Relaxed structures from a DFT study of these cases:
- tetrakis(dimethylamido)hafnium adsorbed on a full inhibitor layer of (dimethylamino)trimethylsilane (bound by SiMe3(NMe2) → SiC5H14N* + ½ H2; 1.8 per nm²) on bare Pt(111)
- the reaction Hf(NMe2)4 → C8H23HfN4* + H* (by C-H scission; Hf(NMe2)4 = tetrakis(dimethylamido)hafnium) at a full inhibitor layer of (dimethylamino)trimethylsilane (bound by SiMe3(NMe2) → SiC5H14N* + ½ H2; 1.8 per nm²) on bare Pt(111)
- the reaction [C5H14NSi]* + Hf(NMe2)4 → NMe2* + [C5H14NSi]Hf(NMe2)3* (Hf(NMe2)4 = tetrakis(dimethylamido)hafnium) at a full inhibitor layer of (dimethylamino)trimethylsilane (bound by SiMe3(NMe2) → SiC5H14N* + ½ H2; 1.8 per nm²) on bare Pt(111)
- tetrakis(dimethylamido)hafnium adsorbed on a full inhibitor layer of (dimethylamino)trimethylsilane (bound by SiMe3(NMe2) → SiC5H14N* + ½ H2; 1.8 per nm²), less one molecule per cell, on bare Pt(111)
- the reaction Hf(NMe2)4 → C8H23HfN4* + H* (by C-H scission; Hf(NMe2)4 = tetrakis(dimethylamido)hafnium) at a full inhibitor layer of (dimethylamino)trimethylsilane (bound by SiMe3(NMe2) → SiC5H14N* + ½ H2; 1.8 per nm²), less one molecule per cell, on bare Pt(111)

They can include metastable forms and reference structures, such as a clean host or a free molecule. Learned potentials proposed many of the starting structures, and made any amorphous part.

A slab (C23H66HfN7Pt100Si3), relaxed in r2SCAN+rVV10 with the first 50 atoms held:
200
Lattice="13.878 0 0 -6.939 12.0187 0 0 0 30" pbc="T T F"
Pt 0 1.602 6
Pt 2.776 1.602 6
Pt 5.551 1.602 6
Pt 8.327 1.602 6
Pt 11.102 1.602 6
Pt -1.388 4.006 6
Pt 1.388 4.006 6
Pt 4.163 4.006 6
Pt 6.939 4.006 6
Pt 9.715 4.006 6
Pt -2.776 6.41 6
Pt 0 6.41 6
Pt 2.776 6.41 6
Pt 5.551 6.41 6
Pt 8.327 6.41 6
Pt -4.163 8.814 6
Pt -1.388 8.814 6
Pt 1.388 8.814 6
Pt 4.163 8.814 6
Pt 6.939 8.814 6
Pt -5.551 11.217 6
Pt -2.776 11.217 6
Pt 0 11.217 6
Pt 2.776 11.217 6
Pt 5.551 11.217 6
Pt 1.388 0.801 8.266
Pt 4.163 0.801 8.266
Pt 6.939 0.801 8.266
Pt 9.715 0.801 8.266
Pt 12.49 0.801 8.266
Pt 0 3.205 8.266
Pt 2.776 3.205 8.266
Pt 5.551 3.205 8.266
Pt 8.327 3.205 8.266
Pt 11.102 3.205 8.266
Pt -1.388 5.609 8.266
Pt 1.388 5.609 8.266
Pt 4.163 5.609 8.266
Pt 6.939 5.609 8.266
Pt 9.715 5.609 8.266
Pt -2.776 8.012 8.266
Pt 0 8.012 8.266
Pt 2.776 8.012 8.266
Pt 5.551 8.012 8.266
Pt 8.327 8.012 8.266
Pt -4.163 10.416 8.266
Pt -1.388 10.416 8.266
Pt 1.388 10.416 8.266
Pt 4.163 10.416 8.266
Pt 6.939 10.416 8.266
Pt 0.005 0.023 10.536
Pt -1.367 2.391 10.525
Pt 1.358 2.384 10.543
Pt 4.154 2.391 10.487
Pt 6.956 2.396 10.473
Pt 9.731 2.395 10.473
Pt -2.75 4.807 10.483
Pt 0.016 4.835 10.546
Pt 2.769 4.796 10.491
Pt 5.543 4.803 10.483
Pt 8.339 4.833 10.525
Pt -1.35 7.199 10.545
Pt 1.377 7.217 10.543
Pt 4.165 7.222 10.472
Pt 6.963 7.206 10.54
Pt -5.523 9.607 10.541
Pt -2.787 9.576 10.526
Pt 2.781 9.633 10.531
Pt 5.576 9.622 10.486
Pt -4.155 12.011 10.488
Pt -1.36 11.997 10.53
Pt 4.149 12.001 10.526
Pt 9.701 7.205 10.582
Pt -0.001 9.632 10.55
Pt 1.395 11.983 10.582
Pt 5.547 1.63 12.747
Pt 8.35 1.63 12.745
Pt 6.932 3.986 12.733
Pt 9.752 3.987 12.734
Pt 5.534 6.404 12.746
Pt 2.798 1.581 12.785
Pt 11.128 1.605 12.758
Pt -1.371 4.006 12.767
Pt 1.427 3.966 12.758
Pt 4.175 3.996 12.78
Pt -2.74 6.387 12.759
Pt 2.819 6.4 12.758
Pt -1.378 8.804 12.769
Pt 1.439 8.813 12.777
Pt 4.187 8.809 12.766
Pt 6.93 8.824 12.772
Pt -5.543 11.21 12.767
Pt -2.786 11.207 12.75
Pt 5.585 11.221 12.773
Pt 0.081 6.424 13.043
Pt 8.304 6.378 12.968
Pt -4.148 8.785 12.98
Pt 2.827 11.229 12.976
Pt 0.017 11.261 12.951
Pt 0.015 1.604 13.057
H 0.912 4.172 14.791
H 7.972 2.313 15.009
C -4.027 8.635 15.031
C 2.929 11.221 15.033
C -0.39 1.74 15.085
H 9.23 4.348 15.082
H 6.339 9.087 15.114
N -0.058 11.302 15.141
H 12.515 1.236 15.187
H 6.854 4.545 15.233
H 6.07 6.126 15.208
N 8.189 6.183 15.175
H 2.721 7.186 15.197
H -3.137 8.03 15.238
H -1.122 9.477 15.161
H 5.753 1.072 15.274
H 2.61 2.592 15.291
H -0.596 2.793 15.307
H -1.509 4.932 15.307
N 0.256 6.133 15.335
H 0.644 9.322 15.255
H -5.9 10.854 15.301
H -2.144 11.603 15.255
H 3.85 11.734 15.337
H 10.241 5.751 15.429
H 3.956 8.396 15.36
H -3.829 9.633 15.429
H 3.02 10.179 15.355
H -4.448 11.827 15.392
H 2.163 5.2 15.491
C 5.711 0.043 15.639
C 1.103 4.949 15.566
C 9.278 5.292 15.634
C 6.916 5.57 15.615
H -1.762 6.661 15.565
C -0.217 9.911 15.607
C -1.103 5.825 15.802
C 8.338 1.834 15.925
C 3.424 7.617 15.93
Si 8.42 7.847 15.905
Si 1.481 11.996 15.871
C 6.772 8.7 16.045
C -5.331 11.515 15.959
H 9.354 2.205 16.097
H 4.156 6.835 16.188
H 3.675 1.596 16.283
C 2.938 2.413 16.321
Si 0.64 1 16.46
H 0.904 4.465 16.531
H 6.057 8.003 16.483
H 5.69 0.032 16.738
H 3.467 3.312 16.662
H 9.173 5.085 16.706
H 6.866 5.549 16.713
H 6.877 9.535 16.742
H -0.292 9.893 16.697
H 7.708 2.161 16.759
H -4.998 10.944 16.832
H -1.131 5.63 16.895
Hf 0.908 7.302 17.124
N 2.73 8.135 17.092
N 1.81 2.097 17.19
H -2.17 8.254 17.212
H 5.564 11.914 17.343
H 4.105 9.649 17.599
C 8.873 7.553 17.711
C 1.473 11.5 17.686
C 13.274 0.53 17.791
H 1.556 10.425 17.839
H 9.779 6.966 17.859
C 3.617 8.767 18.037
H 12.773 1.411 18.205
H 3.442 5.908 18.159
H -4.848 8.526 18.187
C -1.791 8.592 18.178
H -1.966 9.681 18.229
H 0.585 11.859 18.213
H 2.34 11.971 18.161
H 2.713 4.306 18.338
H 8.057 7.063 18.251
H 4.415 8.078 18.353
N -0.399 8.257 18.352
H 2.83 0.703 18.461
C 2.291 1.667 18.498
N 1.373 5.918 18.526
H 6.781 11.99 18.617
C 2.687 5.338 18.702
H 2.992 2.402 18.906
H 0.261 4.157 18.925
H 3.074 9.087 18.927
H -2.407 8.132 18.962
H 1.465 1.571 19.204
H -0.59 5.689 19.242
C 0.381 5.189 19.291
C 0.062 8.64 19.675
H 2.972 5.321 19.765
H 1.093 8.316 19.836
H 0.017 9.729 19.82
H 0.672 5.126 20.351
H -0.556 8.175 20.457

A slab (C23H66HfN7Pt100Si3), relaxed in r2SCAN+rVV10 with the first 50 atoms held:
200
Lattice="13.878 0 0 -6.939 12.0187 0 0 0 30" pbc="T T F"
Pt 0 1.602 6
Pt 2.776 1.602 6
Pt 5.551 1.602 6
Pt 8.327 1.602 6
Pt 11.102 1.602 6
Pt -1.388 4.006 6
Pt 1.388 4.006 6
Pt 4.163 4.006 6
Pt 6.939 4.006 6
Pt 9.715 4.006 6
Pt -2.776 6.41 6
Pt 0 6.41 6
Pt 2.776 6.41 6
Pt 5.551 6.41 6
Pt 8.327 6.41 6
Pt -4.163 8.814 6
Pt -1.388 8.814 6
Pt 1.388 8.814 6
Pt 4.163 8.814 6
Pt 6.939 8.814 6
Pt -5.551 11.217 6
Pt -2.776 11.217 6
Pt 0 11.217 6
Pt 2.776 11.217 6
Pt 5.551 11.217 6
Pt 1.388 0.801 8.266
Pt 4.163 0.801 8.266
Pt 6.939 0.801 8.266
Pt 9.715 0.801 8.266
Pt 12.49 0.801 8.266
Pt 0 3.205 8.266
Pt 2.776 3.205 8.266
Pt 5.551 3.205 8.266
Pt 8.327 3.205 8.266
Pt 11.102 3.205 8.266
Pt -1.388 5.609 8.266
Pt 1.388 5.609 8.266
Pt 4.163 5.609 8.266
Pt 6.939 5.609 8.266
Pt 9.715 5.609 8.266
Pt -2.776 8.012 8.266
Pt 0 8.012 8.266
Pt 2.776 8.012 8.266
Pt 5.551 8.012 8.266
Pt 8.327 8.012 8.266
Pt -4.163 10.416 8.266
Pt -1.388 10.416 8.266
Pt 1.388 10.416 8.266
Pt 4.163 10.416 8.266
Pt 6.939 10.416 8.266
Pt 0.003 0.006 10.51
Pt 4.169 2.388 10.488
Pt 6.961 2.407 10.485
Pt 9.722 2.406 10.485
Pt 12.503 2.377 10.528
Pt -2.749 4.801 10.49
Pt 2.755 4.777 10.538
Pt 5.553 4.8 10.488
Pt 8.343 4.848 10.543
Pt -1.372 7.194 10.482
Pt 1.405 7.238 10.535
Pt 4.165 7.205 10.49
Pt 6.96 7.197 10.549
Pt -5.535 9.606 10.527
Pt -2.789 9.587 10.504
Pt 0.021 9.605 10.539
Pt 5.556 9.601 10.476
Pt -4.155 12.012 10.485
Pt -1.361 12 10.488
Pt 1.409 12.007 10.55
Pt 4.14 11.99 10.521
Pt 1.37 2.394 10.589
Pt 0.037 4.772 10.552
Pt 9.7 7.22 10.594
Pt 2.75 9.63 10.611
Pt -1.389 8.812 12.727
Pt 5.549 11.191 12.743
Pt 2.828 1.553 12.756
Pt 5.583 1.591 12.77
Pt 8.33 1.615 12.784
Pt 11.1 1.608 12.754
Pt -1.391 3.985 12.794
Pt 4.226 3.977 12.763
Pt 6.958 3.996 12.769
Pt 9.731 3.996 12.759
Pt -2.733 6.391 12.763
Pt 0.014 6.353 12.752
Pt 2.802 6.362 12.772
Pt 5.548 6.394 12.777
Pt 4.181 8.799 12.765
Pt 6.928 8.825 12.766
Pt -5.545 11.206 12.757
Pt -2.739 11.211 12.752
Pt 0.009 11.223 12.796
Pt -0.021 1.551 12.949
Pt 1.453 3.911 13.012
Pt 8.344 6.432 12.992
Pt -4.14 8.842 12.958
Pt 1.393 8.753 12.982
Pt 2.783 11.266 13.012
H 3.309 0.956 15.039
C -0.256 1.399 14.988
H 6.709 1.706 15.027
H 2.565 6.89 15.019
N 1.298 8.604 15.012
C -4.039 9.013 15.009
H -0.341 7.212 15.128
H 6.162 8.721 15.107
H 0.062 11.15 15.1
C 2.944 11.281 15.061
H 9.258 2.781 15.233
H 9.681 4.758 15.154
N 8.392 6.429 15.234
H 13.458 0.346 15.252
H 12.712 1.946 15.258
H 3.699 3.413 15.329
N 1.607 3.73 15.279
H 7.205 4.692 15.334
H -3.062 8.625 15.324
H -0.753 8.911 15.27
H -4.054 10.078 15.267
H 4.013 11.131 15.286
H 3.211 5.102 15.439
H 0.836 5.674 15.382
H 6.298 6.201 15.434
H -3.376 6.293 15.404
H 3.339 8.411 15.436
H 2.415 10.365 15.361
H -0.378 4.412 15.548
C 0.018 8.178 15.534
C 2.402 7.855 15.555
C 9.614 5.715 15.671
C 2.961 4.093 15.758
C 0.638 4.704 15.825
C 7.216 5.703 15.754
Si 1.193 2.065 15.896
H 10.848 2.476 15.9
Si 8.49 8.127 15.899
C 2.71 0.984 15.959
C 6.798 8.906 15.981
C 6.757 1.71 16.127
C 9.78 2.347 16.091
H 6.915 9.993 16.057
H -4.57 11.979 16.145
C -0.058 11.309 16.193
Si 9.361 0.557 16.261
H 7.22 2.642 16.446
H -1.131 11.349 16.408
H 5.736 1.649 16.516
N 7.54 0.549 16.626
H 2.234 7.625 16.619
H 0.073 8.084 16.631
H 0.406 10.444 16.68
H 3.362 1.281 16.786
H 9.586 5.545 16.756
H 3.001 4.043 16.858
H 0.728 4.777 16.917
H 7.255 5.649 16.853
H 6.269 8.556 16.875
H 9.523 2.904 16.999
H 11.229 0.182 17.707
C 0.699 2.264 17.711
C 9.021 7.97 17.709
H -0.273 2.746 17.832
H -3.811 7.677 17.819
C 3.226 11.999 17.88
H 0.626 1.261 18.144
H 1.712 9.321 18.106
H 3.154 10.931 18.082
H -3.333 11.243 18.131
H -4.973 8.955 18.172
H 1.43 2.818 18.307
H 8.406 7.272 18.285
H -1.911 10.254 18.482
H 7.004 3.122 18.591
Hf 7.23 0.192 18.784
H 9.905 0.542 18.784
H 3.583 1.606 18.884
C -2.518 11.087 18.85
N 5.221 0.275 19.011
C 1.381 9.22 19.141
H 8.568 3.638 19.233
H 0.665 8.386 19.177
C 4.423 1.359 19.547
C 7.644 3.095 19.48
N 0.787 10.445 19.623
H 5.023 2.261 19.679
H 2.255 8.93 19.743
H -2.969 10.775 19.804
N 7.918 1.731 19.89
H 7.128 3.658 20.27
H 3.991 1.095 20.524
H 9.71 2.18 20.912
H -0.485 9.504 21.035
C 0.266 10.304 20.972
C 8.745 1.679 21.077
H -0.218 11.231 21.305
H 8.951 0.645 21.359
H 1.065 10.075 21.692
H 8.259 2.177 21.928

A slab (C23H66HfN7Pt100Si3), relaxed in r2SCAN+rVV10 with the first 50 atoms held:
200
Lattice="13.878 0 0 -6.939 12.0187 0 0 0 30" pbc="T T F"
Pt 0 1.602 6
Pt 2.776 1.602 6
Pt 5.551 1.602 6
Pt 8.327 1.602 6
Pt 11.102 1.602 6
Pt -1.388 4.006 6
Pt 1.388 4.006 6
Pt 4.163 4.006 6
Pt 6.939 4.006 6
Pt 9.715 4.006 6
Pt -2.776 6.41 6
Pt 0 6.41 6
Pt 2.776 6.41 6
Pt 5.551 6.41 6
Pt 8.327 6.41 6
Pt -4.163 8.814 6
Pt -1.388 8.814 6
Pt 1.388 8.814 6
Pt 4.163 8.814 6
Pt 6.939 8.814 6
Pt -5.551 11.217 6
Pt -2.776 11.217 6
Pt 0 11.217 6
Pt 2.776 11.217 6
Pt 5.551 11.217 6
Pt 1.388 0.801 8.266
Pt 4.163 0.801 8.266
Pt 6.939 0.801 8.266
Pt 9.715 0.801 8.266
Pt 12.49 0.801 8.266
Pt 0 3.205 8.266
Pt 2.776 3.205 8.266
Pt 5.551 3.205 8.266
Pt 8.327 3.205 8.266
Pt 11.102 3.205 8.266
Pt -1.388 5.609 8.266
Pt 1.388 5.609 8.266
Pt 4.163 5.609 8.266
Pt 6.939 5.609 8.266
Pt 9.715 5.609 8.266
Pt -2.776 8.012 8.266
Pt 0 8.012 8.266
Pt 2.776 8.012 8.266
Pt 5.551 8.012 8.266
Pt 8.327 8.012 8.266
Pt -4.163 10.416 8.266
Pt -1.388 10.416 8.266
Pt 1.388 10.416 8.266
Pt 4.163 10.416 8.266
Pt 6.939 10.416 8.266
Pt 0.01 0.002 10.507
Pt -1.37 2.38 10.526
Pt 4.171 2.39 10.489
Pt 6.96 2.404 10.486
Pt 9.723 2.408 10.488
Pt -2.754 4.803 10.49
Pt 0.034 4.784 10.548
Pt 2.755 4.788 10.536
Pt 5.549 4.803 10.484
Pt 8.34 4.844 10.542
Pt -1.381 7.196 10.485
Pt 1.398 7.248 10.544
Pt 4.158 7.216 10.485
Pt 6.955 7.2 10.543
Pt -5.531 9.602 10.533
Pt -2.789 9.587 10.507
Pt 0.018 9.609 10.541
Pt 5.552 9.603 10.48
Pt -4.152 12.011 10.487
Pt -1.362 12.002 10.491
Pt 4.144 11.995 10.518
Pt 1.375 2.4 10.575
Pt 9.696 7.213 10.595
Pt 2.743 9.635 10.621
Pt 1.41 12.01 10.551
Pt -1.387 8.813 12.731
Pt 5.561 11.199 12.738
Pt 2.827 1.559 12.753
Pt 5.58 1.595 12.78
Pt 8.331 1.626 12.79
Pt 11.115 1.622 12.757
Pt -1.396 3.995 12.781
Pt 4.216 3.98 12.76
Pt 6.946 3.998 12.762
Pt 9.729 3.999 12.767
Pt -2.744 6.389 12.777
Pt 0.007 6.379 12.756
Pt 2.791 6.388 12.766
Pt 5.524 6.402 12.761
Pt 4.168 8.807 12.778
Pt 6.923 8.826 12.765
Pt -5.53 11.199 12.763
Pt -2.738 11.212 12.759
Pt 0.012 11.239 12.796
Pt 0.003 1.552 12.93
Pt 1.436 3.933 12.974
Pt 8.315 6.424 12.986
Pt -4.137 8.825 12.96
Pt 1.38 8.771 13.021
Pt 2.802 11.297 13.003
C -0.157 1.392 14.974
H 7.766 2.169 14.981
N 1.221 8.813 15.044
C -3.947 8.865 15.009
C 3.042 11.304 15.043
H 3.554 1.368 15.104
H 6.288 8.952 15.113
H 13.629 0.331 15.244
H 12.783 1.88 15.24
N 1.52 3.845 15.216
H 9.201 4.521 15.188
H 3.012 5.344 15.239
H 0.501 5.687 15.208
N 8.243 6.396 15.23
H -0.823 9.242 15.207
H 4.084 10.988 15.221
H 0.141 11.606 15.241
H 6.804 4.854 15.305
H -3.01 8.356 15.264
H -3.842 9.909 15.327
H 2.396 10.461 15.331
H 10.593 2.63 15.391
H 3.624 3.704 15.395
H 10.293 5.883 15.438
H 6.128 6.483 15.35
H -0.459 7.522 15.409
H 3.239 8.351 15.376
H -0.537 4.29 15.461
C -0.082 8.54 15.607
C 2.815 4.374 15.696
C 0.435 4.723 15.712
C 9.309 5.484 15.697
C 6.951 5.861 15.71
H 2.138 7.005 15.712
H 2.574 0.106 15.816
C 2.249 8.094 15.764
C 2.84 1.164 15.912
Si 1.257 2.156 15.861
Si 8.528 8.074 15.901
H 6.338 2.124 16.02
C 7.432 2.121 16.036
C 6.923 9.019 16.006
H 7.164 10.08 16.138
C 0.135 11.753 16.335
Si 9.712 0.526 16.374
C 10.525 2.201 16.398
H 7.808 3.016 16.544
H -0.902 11.932 16.642
N 7.93 0.892 16.714
H -0.033 8.662 16.703
H 11.537 2.102 16.797
H 2.794 4.485 16.791
H 0.52 4.868 16.797
H 9.237 5.336 16.785
H 6.943 5.826 16.812
H 2.202 8.377 16.831
H 0.516 10.844 16.8
H 3.352 1.301 16.87
H 6.339 8.69 16.872
H 9.988 2.903 17.041
C 0.781 2.353 17.682
H 4.279 3.062 17.673
C 9.057 7.848 17.702
H -0.197 2.817 17.825
H 5.899 3.744 17.757
H -3.838 7.386 17.804
H 4.372 11.322 17.754
C 3.314 11.565 17.895
H 2.776 10.616 17.961
H 0.738 1.35 18.121
H -4.764 8.844 18.153
H 1.516 2.923 18.258
C 5.116 3.263 18.349
H 8.337 7.272 18.291
Hf 7.502 1.436 18.833
H 10.167 0.041 18.864
H -0.797 10.901 18.911
N 5.588 2.039 18.975
H 3.674 1.142 19.099
H 4.773 3.988 19.101
H 10.692 3.537 19.239
H 8.78 5.032 19.151
H 0.521 9.83 19.4
N 8.677 2.947 19.486
H 7.161 4.416 19.529
H 10.471 1.828 19.599
C 4.525 1.411 19.74
C -0.088 10.688 19.718
C 10.087 2.826 19.817
C 8.221 4.302 19.753
N 0.737 11.846 20.018
H 4.882 0.508 20.236
H 4.146 2.092 20.515
H -0.675 10.377 20.593
H 8.37 4.566 20.809
H 2.351 10.753 20.831
H 10.26 3.031 20.882
C 1.673 11.579 21.089
H 9.218 0.443 21.302
H 1.148 11.303 22.013

A slab (C15H42N3Pt100Si3), relaxed in r2SCAN+rVV10 with the first 50 atoms held:
163
Lattice="13.878 0 0 -6.939 12.0187 0 0 0 25" pbc="T T F"
Pt 0 1.602 6
Pt 2.776 1.602 6
Pt 5.551 1.602 6
Pt 8.327 1.602 6
Pt 11.102 1.602 6
Pt -1.388 4.006 6
Pt 1.388 4.006 6
Pt 4.163 4.006 6
Pt 6.939 4.006 6
Pt 9.715 4.006 6
Pt -2.776 6.41 6
Pt 0 6.41 6
Pt 2.776 6.41 6
Pt 5.551 6.41 6
Pt 8.327 6.41 6
Pt -4.163 8.814 6
Pt -1.388 8.814 6
Pt 1.388 8.814 6
Pt 4.163 8.814 6
Pt 6.939 8.814 6
Pt -5.551 11.217 6
Pt -2.776 11.217 6
Pt 0 11.217 6
Pt 2.776 11.217 6
Pt 5.551 11.217 6
Pt 1.388 0.801 8.266
Pt 4.163 0.801 8.266
Pt 6.939 0.801 8.266
Pt 9.715 0.801 8.266
Pt 12.49 0.801 8.266
Pt 0 3.205 8.266
Pt 2.776 3.205 8.266
Pt 5.551 3.205 8.266
Pt 8.327 3.205 8.266
Pt 11.102 3.205 8.266
Pt -1.388 5.609 8.266
Pt 1.388 5.609 8.266
Pt 4.163 5.609 8.266
Pt 6.939 5.609 8.266
Pt 9.715 5.609 8.266
Pt -2.776 8.012 8.266
Pt 0 8.012 8.266
Pt 2.776 8.012 8.266
Pt 5.551 8.012 8.266
Pt 8.327 8.012 8.266
Pt -4.163 10.416 8.266
Pt -1.388 10.416 8.266
Pt 1.388 10.416 8.266
Pt 4.163 10.416 8.266
Pt 6.939 10.416 8.266
Pt 0.008 0.019 10.518
Pt 2.78 0.006 10.489
Pt 4.174 2.39 10.5
Pt 6.965 2.395 10.491
Pt 9.724 2.403 10.487
Pt 12.498 2.383 10.532
Pt -2.76 4.806 10.489
Pt 2.755 4.78 10.546
Pt 5.549 4.797 10.489
Pt 8.337 4.841 10.542
Pt -1.388 7.199 10.483
Pt 1.397 7.22 10.49
Pt 4.168 7.208 10.48
Pt 6.959 7.2 10.55
Pt -5.531 9.611 10.535
Pt -2.795 9.585 10.519
Pt -0.003 9.612 10.502
Pt 2.781 9.635 10.536
Pt 5.571 9.612 10.485
Pt -1.365 12.004 10.496
Pt 4.146 12.002 10.531
Pt 1.369 2.416 10.596
Pt 0.025 4.788 10.552
Pt 9.689 7.214 10.599
Pt 1.412 11.995 10.572
Pt -2.763 11.211 12.748
Pt 2.813 1.578 12.769
Pt 5.58 1.595 12.786
Pt 8.339 1.6 12.79
Pt 11.098 1.592 12.774
Pt -1.405 4.003 12.771
Pt 4.204 3.996 12.77
Pt 6.95 3.988 12.761
Pt 9.727 3.983 12.76
Pt -2.743 6.4 12.775
Pt 0.009 6.426 12.755
Pt 2.787 6.42 12.762
Pt 5.533 6.401 12.761
Pt -1.37 8.806 12.765
Pt 1.404 8.801 12.777
Pt 4.167 8.801 12.764
Pt 6.925 8.829 12.768
Pt -5.543 11.214 12.771
Pt 0.005 11.202 12.818
Pt 5.557 11.212 12.753
Pt -0.006 1.582 12.954
Pt 1.416 3.989 12.997
Pt 8.331 6.415 12.999
Pt -4.138 8.83 12.967
Pt 2.787 11.216 13.037
H -0.293 11.053 14.77
C -0.178 1.546 15.002
H 6.397 1.593 15.048
C -4.002 8.907 15.019
H 3.469 1.653 15.125
H 6.229 8.778 15.089
C 3.004 10.952 15.069
H -1.145 2 15.247
N 1.411 4.095 15.198
H 9.342 4.505 15.183
H 0.386 5.947 15.168
N 8.3 6.344 15.2
H -0.223 0.498 15.326
H 3.528 4.113 15.35
H 6.954 4.718 15.31
H 2.767 5.712 15.319
H 6.181 6.31 15.33
H -3.024 8.497 15.298
H 2.625 9.942 15.277
H -4.004 9.963 15.318
H 4.086 10.907 15.266
H 9.927 2.296 15.375
H -0.662 4.531 15.361
H 10.374 5.928 15.393
C 2.671 4.691 15.702
C 0.298 4.966 15.651
C 9.415 5.484 15.669
C 7.039 5.74 15.694
Si 1.18 2.412 15.9
Si 8.511 8.03 15.901
C -0.188 11.136 15.92
C 2.82 1.536 16.002
C 6.864 8.899 15.976
H 2.633 0.463 16.114
C 6.778 1.497 16.095
H 7.046 9.972 16.086
H 0.29 10.204 16.228
Si 9.245 0.109 16.345
N 7.5 0.265 16.277
C 10.016 1.803 16.349
H 7.415 2.36 16.285
H -1.22 11.173 16.286
H 11.082 1.696 16.573
H 0.342 5.095 16.738
H 5.904 1.538 16.757
H 2.66 4.716 16.801
H 9.356 5.352 16.755
H 7.038 5.718 16.792
H 6.294 8.559 16.847
H 3.373 1.877 16.883
H 9.582 2.447 17.118
C 0.617 2.637 17.682
C 9.039 7.81 17.693
H -0.401 3.021 17.761
H -3.821 7.429 17.794
C 2.708 11.287 17.98
H 2.176 10.337 18.078
H 3.778 11.076 18.059
H 0.633 1.652 18.158
H -4.867 8.797 18.165
H 1.275 3.284 18.269
H 8.37 7.164 18.267
H 2.421 11.92 18.823
